Relaxed point defects in SbPAl2 (I-42d)

Each is one defect in a periodic cell, named by the atoms that it adds and removes. Nearby atoms may have rearranged, and its site needn't be the most stable one. Unless it was free, the lattice is the bulk crystal's, which may come from another functional.

One interstitial H atom (Al24HP12Sb12, charge +1), relaxed in HSE06:
49
Lattice="2.9146 -8.7437 -5.7846 2.9146 8.7437 -5.7846 8.7437 -2.9146 5.7846" pbc="T T T"
Sb 5.861 -2.889 -8.708
Al 4.38 -4.558 -7.242
Al 7.307 -1.227 -7.225
Al 4.394 1.24 -7.226
P 5.84 -5.823 -5.813
Sb 2.934 -2.893 -5.797
Sb 8.749 -2.914 -5.792
P 5.845 0.002 -5.787
Sb 2.932 2.914 -5.79
Sb 3.131 8.499 -5.552
Al 4.612 4.36 -4.354
Al 4.708 -7.245 -4.26
Al 7.076 -4.366 -4.347
Al 12.795 -4.415 -4.3
Al 10.409 -1.462 -4.341
Al 4.602 -1.447 -4.341
Al 7.084 1.458 -4.34
P 5.9 -8.761 -2.861
Sb 2.949 -5.842 -2.887
Sb 8.753 -5.824 -2.907
P 5.844 -2.91 -2.908
P 11.654 -2.896 -2.886
Sb 2.918 0.012 -2.901
Sb 8.756 0.004 -2.898
P 5.839 2.914 -2.902
Al 10.052 -9.805 -1.634
Al 4.438 -4.18 -1.452
Al 10.203 -4.153 -1.455
Al 1.574 -1.768 -1.489
Al 7.298 -1.673 -1.461
Al 4.387 1.673 -1.457
Al 10.231 1.661 -1.463
Al 7.276 4.159 -1.451
Al 7.326 -7.489 -1.424
P 8.771 -8.742 0.026
Sb 5.867 -5.839 0.018
P 2.989 -2.959 0.005
P 8.754 -2.913 -0.019
Sb 5.838 -0.002 -0.019
P 8.749 2.91 -0.045
Al 10.046 -7.283 1.444
Al 7.562 -4.384 1.433
Al 4.2 -1.464 1.443
Al 9.992 -1.46 1.419
Al 7.493 1.484 1.401
P 8.768 0.05 2.834
P 8.785 -5.847 2.885
Sb 5.864 -2.957 2.879
H 8.546 -1.879 4.879

One interstitial H atom (Al24HP12Sb12, atomic moments summing to 0.5 μB), loosely relaxed in HSE06:
49
Lattice="2.9146 -8.7437 -5.7846 2.9146 8.7437 -5.7846 8.7437 -2.9146 5.7846" pbc="T T T"
Sb 5.833 -2.933 -8.706
Al 7.263 -1.226 -7.278
Al 4.381 -4.571 -7.213
Al 4.363 1.254 -7.238
P 5.833 -5.795 -5.776
Sb 2.945 -2.893 -5.752
Sb 14.564 -2.905 -5.774
Sb 8.748 -2.816 -5.786
P 5.812 -0.02 -5.825
Al 4.584 -7.254 -4.353
Al 7.085 1.429 -4.427
Al 4.563 4.381 -4.421
Al 12.894 -4.369 -4.335
Al 7.079 -4.341 -4.347
Al 4.59 -1.413 -4.291
Al 10.444 -1.421 -4.322
P 5.828 2.899 -3.082
P 5.818 -8.71 -2.904
Sb 2.905 -5.815 -2.905
Sb 8.766 -5.819 -2.929
P 5.847 -2.903 -2.887
P 11.651 -2.913 -2.89
Sb 8.712 0.001 -2.897
Sb 3.023 0.091 -2.784
Sb 8.662 5.829 -2.837
Al 7.304 -7.476 -1.468
Al 4.38 -4.15 -1.461
Al 1.474 -1.608 -1.483
Al 10.212 1.664 -1.475
Al 10.193 -9.983 -1.438
Al 10.211 -4.173 -1.427
Al 7.313 -1.71 -1.416
Al 4.606 1.852 -1.292
Al 6.933 3.819 -1.193
H 5.818 2.831 -0.25
P 2.894 -2.903 -0.052
P 8.748 -8.717 -0.008
Sb 5.852 -5.812 -0.014
P 8.766 -2.929 0.041
Sb 11.618 -0.019 -0.01
P 8.786 2.885 -0.005
Sb 5.873 -0.101 0.09
Al 9.985 -7.258 1.441
Al 7.482 -4.365 1.482
Al 4.066 -1.49 1.469
Al 10.023 -1.483 1.512
Al 7.547 1.437 1.459
P 8.752 -5.808 2.894
P 8.764 -0.009 2.927

One interstitial H atom (Al24HP12Sb12, charge -1), relaxed in HSE06:
49
Lattice="2.9146 -8.7437 -5.7846 2.9146 8.7437 -5.7846 8.7437 -2.9146 5.7846" pbc="T T T"
Sb 5.829 -2.934 -8.689
Al 7.269 -1.226 -7.26
Al 4.371 -4.593 -7.213
Al 4.351 1.248 -7.24
P 5.82 -5.803 -5.759
Sb 2.937 -2.893 -5.764
Sb 8.71 -2.84 -5.772
P 5.804 -0.011 -5.817
Sb 2.913 8.739 -5.781
Al 7.082 1.446 -4.42
Al 4.563 4.378 -4.416
Al 4.593 -7.284 -4.345
Al 12.893 -4.384 -4.34
Al 7.063 -4.338 -4.333
Al 4.567 -1.402 -4.281
Al 10.415 -1.43 -4.335
P 5.833 2.914 -3.074
P 5.839 -8.744 -2.906
Sb 2.914 -5.828 -2.893
Sb 8.757 -5.826 -2.918
P 5.829 -2.897 -2.877
P 11.643 -2.918 -2.901
Sb 8.724 0.017 -2.899
Sb 3.019 0.126 -2.77
Sb 8.648 5.702 -2.752
Al 10.168 -10.033 -1.466
Al 7.306 -7.496 -1.463
Al 1.497 -1.617 -1.484
Al 10.196 1.691 -1.468
Al 10.196 -4.166 -1.431
Al 4.374 -4.147 -1.444
Al 7.31 -1.689 -1.424
Al 4.664 1.896 -1.246
Al 7.003 3.918 -1.249
H 5.834 2.904 -0.31
P 8.755 -8.74 -0.008
Sb 5.86 -5.819 -0.022
P 2.91 -2.898 -0.023
P 8.759 -2.924 0.032
Sb 11.615 -0.007 -0.028
P 8.76 2.876 0.018
Sb 5.85 -0.086 0.051
Al 9.99 -7.271 1.44
Al 7.467 -4.337 1.495
Al 4.18 -1.531 1.503
Al 10.021 -1.484 1.503
Al 7.521 1.415 1.451
P 8.76 -5.809 2.888
P 8.743 -0.024 2.924
